Relaxed surfaces of AgSm3SiS7 (P63)

Miller indices refer to the conventional cell with roughly a = 10.2 Å, c = 5.8 Å. A slab's termination, or an adsorbate's site, needn't be the most stable one. Unless it was free, the lattice is the bulk crystal's, which may come from another functional.

A (10-10) slab with H added as an adsorbate (Ag2HS14Si2Sm6), relaxed in r2SCAN with the first 13 atoms held:
25
Lattice="5.7107 0 0 0 10.2083 0 0 0 23.8752" pbc="T T F"
S 1.099 1.548 6.462
S 1.026 8.297 7.026
Si 1.811 10.204 7.675
Sm 2.212 5.855 7.772
S 3.904 10.134 7.898
S 5.176 5.398 8.136
Sm 5.238 2.372 8.554
S 2.443 3.254 9.125
Sm 5.202 8.145 9.589
S 0.993 0.336 9.681
S 2.443 7.383 9.867
Ag 2.613 5.104 10.688
Ag 5.469 5.104 10.688
S 5.27 2.745 11.359
Sm 2.334 2.019 11.746
S 3.882 9.874 11.7
S 5.274 6.875 12.353
Sm 2.358 7.653 12.638
S 2.314 4.708 13.246
Sm 5.113 4.253 13.52
S 1.116 10.131 13.543
Si 4.755 0.055 13.616
S 3.94 1.823 14.419
S 4.009 8.606 14.939
H 3.087 9.384 15.539

A (10-10) slab with H added as an adsorbate (Ag2HS14Si2Sm6), relaxed in r2SCAN with the first 13 atoms held:
25
Lattice="5.7107 0 0 0 10.2083 0 0 0 23.8752" pbc="T T F"
S 1.099 1.548 6.462
S 1.026 8.297 7.026
Si 1.811 10.204 7.675
Sm 2.212 5.855 7.772
S 3.904 10.134 7.898
S 5.176 5.398 8.136
Sm 5.238 2.372 8.554
S 2.443 3.254 9.125
Sm 5.202 8.145 9.589
S 0.993 0.336 9.681
S 2.443 7.383 9.867
Ag 2.613 5.104 10.688
Ag 5.469 5.104 10.688
S 5.265 2.741 11.368
Sm 2.341 2.09 11.725
S 3.786 9.882 11.745
S 5.287 6.869 12.32
Sm 2.417 7.58 12.727
S 2.292 4.701 13.242
Sm 5.082 4.282 13.52
S 0.851 10.145 13.513
Si 4.375 10.169 13.783
S 3.75 1.877 14.418
H 1.238 0.133 14.787
S 3.7 8.614 14.978

A (10-10) slab with H added as an adsorbate (Ag2HS14Si2Sm6, net moment 1 μB), relaxed in r2SCAN with the first 13 atoms held:
25
Lattice="5.7107 0 0 0 10.2083 0 0 0 23.8752" pbc="T T F"
S 1.099 1.548 6.462
S 1.026 8.297 7.026
Si 1.811 10.204 7.675
Sm 2.212 5.855 7.772
S 3.904 10.134 7.898
S 5.176 5.398 8.136
Sm 5.238 2.372 8.554
S 2.443 3.254 9.125
Sm 5.202 8.145 9.589
S 0.993 0.336 9.681
S 2.443 7.383 9.867
Ag 2.613 5.104 10.688
Ag 5.469 5.104 10.688
S 5.221 2.768 11.325
S 3.889 9.879 11.67
Sm 2.253 1.983 12.005
S 5.406 6.885 12.287
Sm 2.472 7.677 12.746
S 2.52 4.833 13.214
S 1.093 10.016 13.505
Sm 5.37 4.127 13.587
H 1.052 2.565 13.693
Si 4.715 10.148 13.657
S 3.943 1.789 14.376
S 3.965 8.61 14.906
